Relaxed structures: Y0.5Bi0.5ScO3/BiGaO3 on SrTiO3(001)

Each layer is strained to the substrate's lattice, and an alloy is one ordered cell. In a superlattice, the layers' middles were held while the interfaces relaxed.

A superlattice of the two layers (Bi17Ga11O72Sc13Y7), relaxed in r2SCAN:
120
Lattice="5.524 0 0 0 5.524 0 0 0 47.5298" pbc="T T T"
O 3.888 1.047 0.314
O 4.526 3.863 0.285
O 0.528 0.143 1.897
Bi 5.509 2.51 1.946
Bi 2.81 5.353 1.914
O 2.272 2.848 1.955
O 3.883 1.131 3.49
O 4.429 3.886 3.515
Ga 2.756 2.776 3.849
Ga 0.016 5.512 3.833
O 1.113 1.618 4.182
O 1.637 4.38 4.204
Bi 2.724 0.23 5.779
O 3.241 2.638 5.759
Bi 0.033 2.997 5.761
O 5.04 5.399 5.763
O 1.127 1.618 7.351
O 1.635 4.38 7.351
Ga 0 0 7.687
Ga 2.762 2.762 7.687
O 3.889 1.144 8.023
O 4.397 3.906 8.023
O 0.48 0.124 9.609
Bi 5.487 2.531 9.609
O 2.282 2.886 9.609
Bi 2.799 5.293 9.609
O 3.889 1.144 11.194
O 4.397 3.906 11.194
Ga 0 0 11.53
Ga 2.762 2.762 11.53
O 1.127 1.618 11.866
O 1.635 4.38 11.866
Bi 2.725 0.231 13.452
O 3.242 2.638 13.452
Bi 0.037 2.993 13.452
O 5.044 5.4 13.452
O 1.627 4.369 15.032
O 1.125 1.615 15.053
Ga 2.763 2.763 15.381
Ga 0.001 5.513 15.382
O 3.892 1.143 15.717
O 4.413 3.889 15.695
O 0.482 0.118 17.321
Bi 5.487 2.522 17.259
O 2.277 2.879 17.313
Bi 2.781 5.306 17.326
O 3.857 1.114 18.872
O 4.426 3.876 18.857
Ga 2.796 2.777 19.232
Ga 5.491 5.517 19.255
O 1.15 1.59 19.622
O 1.685 4.413 19.611
Y 2.697 0.309 21.13
O 3.318 2.543 21.116
Bi 0.076 2.987 21.075
O 4.912 5.406 21.125
O 1.117 1.673 22.615
O 1.763 4.513 22.677
Sc 0.04 0.015 23.17
Sc 2.753 2.783 23.163
O 3.805 1.06 23.606
O 4.428 3.891 23.699
O 0.705 0.169 25.192
Bi 5.444 2.554 25.179
O 2.143 3.057 25.189
Y 2.875 5.256 25.165
O 3.806 1.064 26.705
O 4.422 3.886 26.661
Sc 0.006 0.011 27.221
Sc 2.768 2.773 27.221
O 1.726 4.479 27.731
O 1.115 1.659 27.776
Y 2.668 0.289 29.26
O 3.388 2.489 29.254
Bi 0.09 2.995 29.255
O 4.834 5.372 29.252
O 1.105 1.654 30.74
O 1.73 4.478 30.795
Sc 0 0 31.289
Sc 2.762 2.762 31.289
O 3.794 1.046 31.783
O 4.419 3.87 31.838
O 0.69 0.157 33.319
Bi 5.441 2.534 33.319
O 2.139 3.039 33.319
Y 2.855 5.239 33.319
O 4.419 3.87 34.8
O 3.794 1.046 34.855
Sc 0 0 35.349
Sc 2.762 2.762 35.349
O 1.73 4.478 35.843
O 1.105 1.654 35.898
Y 2.669 0.285 37.379
O 3.385 2.485 37.379
Bi 0.083 2.99 37.379
O 4.834 5.367 37.379
O 1.107 1.652 38.855
O 1.729 4.476 38.91
Sc 0.003 0 39.409
Sc 2.76 2.762 39.407
O 3.798 1.05 39.909
O 4.418 3.871 39.959
O 0.695 0.156 41.436
Bi 5.43 2.536 41.442
O 2.132 3.038 41.43
Y 2.862 5.236 41.444
O 4.411 3.875 42.916
O 3.798 1.043 42.984
Sc 2.743 2.756 43.448
Sc 0.018 5.522 43.459
O 1.739 4.48 43.949
O 1.117 1.639 44.031
Y 2.667 0.287 45.474
O 3.348 2.495 45.469
O 4.866 5.372 45.501
Bi 0.055 2.989 45.553
O 1.091 1.579 47.039
O 1.649 4.471 47.02
Ga 5.5 5.511 47.402
Sc 2.791 2.789 47.455
